Relaxed structures from a DFT study of the Σ3 (112)[1-10] symmetric tilt grain boundary in fcc Ir

They can include metastable forms and reference structures, such as a clean host or a free molecule. Learned potentials proposed many of the starting structures, and made any amorphous part.

One form of the boundary (Ir32), relaxed in r2SCAN:
{"group": "Pnma", "cell": {"a": 6.66, "b": 2.719, "c": 25.569}, "sites": [["Ir", "4c", 0.0002, 0.75, 0.046], ["Ir", "4c", 0.0003, 0.75, 0.8611], ["Ir", "4c", 0.0089, 0.25, 0.7711], ["Ir", "4c", 0.1654, 0.75, 0.3947], ["Ir", "4c", 0.1656, 0.25, 0.3037], ["Ir", "4c", 0.1676, 0.75, 0.5782], ["Ir", "4c", 0.1679, 0.25, 0.4861], ["Ir", "4c", 0.1702, 0.25, 0.6714]]}

The boundary's supercell (Ir128), relaxed in r2SCAN:
128
Lattice="5.4376 6.6597 0 -5.4376 6.6597 0 0 0 25.5687" pbc="T T T"
Ir 0.68 1.662 0.456
Ir -2.039 8.321 0.456
Ir 0.68 8.322 0.456
Ir 3.399 8.321 0.456
Ir -3.399 6.109 1.285
Ir -0.68 6.109 1.285
Ir 2.039 6.108 1.285
Ir 4.758 6.109 1.285
Ir -2.039 3.89 1.973
Ir 0.68 3.89 1.973
Ir -2.039 10.55 1.973
Ir 0.68 10.55 1.973
Ir -0.68 1.666 2.833
Ir -3.399 8.326 2.833
Ir -0.68 8.326 2.833
Ir 2.039 8.326 2.833
Ir -4.758 6.128 3.664
Ir -2.039 6.128 3.664
Ir 0.68 6.128 3.664
Ir 3.399 6.128 3.664
Ir -0.68 3.89 4.296
Ir 2.039 3.89 4.296
Ir -0.68 10.55 4.296
Ir 2.039 10.55 4.296
Ir 0.68 1.722 5.136
Ir -2.039 8.382 5.136
Ir 0.68 8.382 5.136
Ir 3.398 8.382 5.136
Ir -2.039 5.054 6.211
Ir 0.68 5.054 6.211
Ir 3.399 5.053 6.211
Ir 0.68 11.713 6.211
Ir -3.398 7.221 7.052
Ir -0.68 7.221 7.051
Ir 2.039 7.221 7.051
Ir 4.758 7.221 7.052
Ir -2.039 2.799 7.682
Ir 0.68 2.799 7.682
Ir -2.039 9.459 7.682
Ir 0.68 9.459 7.682
Ir -3.399 4.997 8.514
Ir -0.68 4.998 8.514
Ir 2.039 4.997 8.514
Ir -0.68 11.657 8.514
Ir -4.758 7.222 9.374
Ir -2.039 7.222 9.374
Ir 0.68 7.222 9.374
Ir 3.398 7.222 9.374
Ir -0.68 2.78 10.062
Ir 2.039 2.78 10.062
Ir -0.68 9.44 10.062
Ir 2.039 9.44 10.062
Ir -2.039 4.993 10.891
Ir 0.68 4.993 10.891
Ir 3.398 4.993 10.891
Ir 0.68 11.653 10.891
Ir -3.399 7.208 11.716
Ir -0.68 7.208 11.716
Ir 2.039 7.208 11.716
Ir 4.758 7.208 11.716
Ir -2.039 2.783 12.415
Ir 0.68 2.783 12.416
Ir -2.039 9.442 12.416
Ir 0.68 9.442 12.416
Ir -3.399 4.998 13.24
Ir -0.68 4.998 13.24
Ir 2.039 4.998 13.24
Ir -0.68 11.658 13.24
Ir -4.758 7.211 14.069
Ir -2.039 7.211 14.069
Ir 0.68 7.211 14.07
Ir 3.399 7.211 14.069
Ir -0.68 2.769 14.757
Ir 2.039 2.769 14.757
Ir -0.68 9.429 14.757
Ir 2.039 9.429 14.757
Ir -2.039 4.994 15.617
Ir 0.68 4.994 15.617
Ir 3.399 4.994 15.617
Ir 0.68 11.653 15.617
Ir -3.398 7.192 16.449
Ir -0.68 7.192 16.449
Ir 2.039 7.192 16.449
Ir 4.758 7.192 16.449
Ir -2.039 2.77 17.08
Ir 0.68 2.77 17.08
Ir -2.039 9.429 17.08
Ir 0.68 9.429 17.08
Ir -3.398 4.938 17.92
Ir -0.68 4.938 17.92
Ir 2.039 4.938 17.92
Ir -0.68 11.597 17.92
Ir -0.68 1.606 18.995
Ir -3.399 8.266 18.995
Ir -0.68 8.266 18.995
Ir 2.039 8.266 18.995
Ir -4.758 6.098 19.836
Ir -2.039 6.098 19.836
Ir 0.68 6.098 19.836
Ir 3.398 6.098 19.836
Ir -0.68 3.86 20.466
Ir 2.039 3.86 20.466
Ir -0.68 10.52 20.466
Ir 2.039 10.52 20.466
Ir 0.68 1.662 21.298
Ir -2.039 8.322 21.298
Ir 0.68 8.322 21.298
Ir 3.399 8.322 21.298
Ir -3.398 6.097 22.158
Ir -0.68 6.098 22.158
Ir 2.039 6.097 22.158
Ir 4.758 6.098 22.158
Ir -2.039 3.879 22.846
Ir 0.68 3.879 22.846
Ir -2.039 10.539 22.846
Ir 0.68 10.539 22.846
Ir -0.68 1.667 23.675
Ir -3.398 8.326 23.675
Ir -0.68 8.326 23.675
Ir 2.039 8.326 23.675
Ir -4.758 6.111 24.5
Ir -2.039 6.111 24.5
Ir 0.68 6.111 24.5
Ir 3.399 6.111 24.5
Ir -0.68 3.877 25.2
Ir 2.039 3.877 25.2
Ir -0.68 10.537 25.2
Ir 2.039 10.537 25.2

The cleaved cell (Ir32), relaxed in r2SCAN:
32
Lattice="2.7188 0 0 0 6.6597 0 0 0 38.5687" pbc="T T F"
Ir 0.677 5.097 7.165
Ir 2.036 0.57 7.881
Ir 0.677 2.771 8.504
Ir 2.036 4.985 9.386
Ir 0.677 0.579 10.194
Ir 2.036 2.784 10.898
Ir 0.677 4.992 11.708
Ir 2.036 0.55 12.522
Ir 0.677 2.79 13.253
Ir 2.036 5.007 14.075
Ir 0.677 0.556 14.882
Ir 2.036 2.773 15.586
Ir 0.677 5.003 16.451
Ir 2.036 0.539 17.275
Ir 0.677 2.776 17.911
Ir 2.036 4.942 18.746
Ir 2.036 1.613 19.822
Ir 0.677 6.106 20.658
Ir 2.036 3.868 21.294
Ir 0.677 1.673 22.117
Ir 2.036 6.102 22.983
Ir 0.677 3.886 23.687
Ir 2.036 1.677 24.494
Ir 0.677 6.12 25.316
Ir 2.036 3.88 26.047
Ir 0.677 1.662 26.861
Ir 2.036 6.114 27.671
Ir 0.677 3.908 28.375
Ir 2.036 1.655 29.183
Ir 0.677 6.101 30.065
Ir 2.036 3.9 30.688
Ir 0.677 1.767 31.403
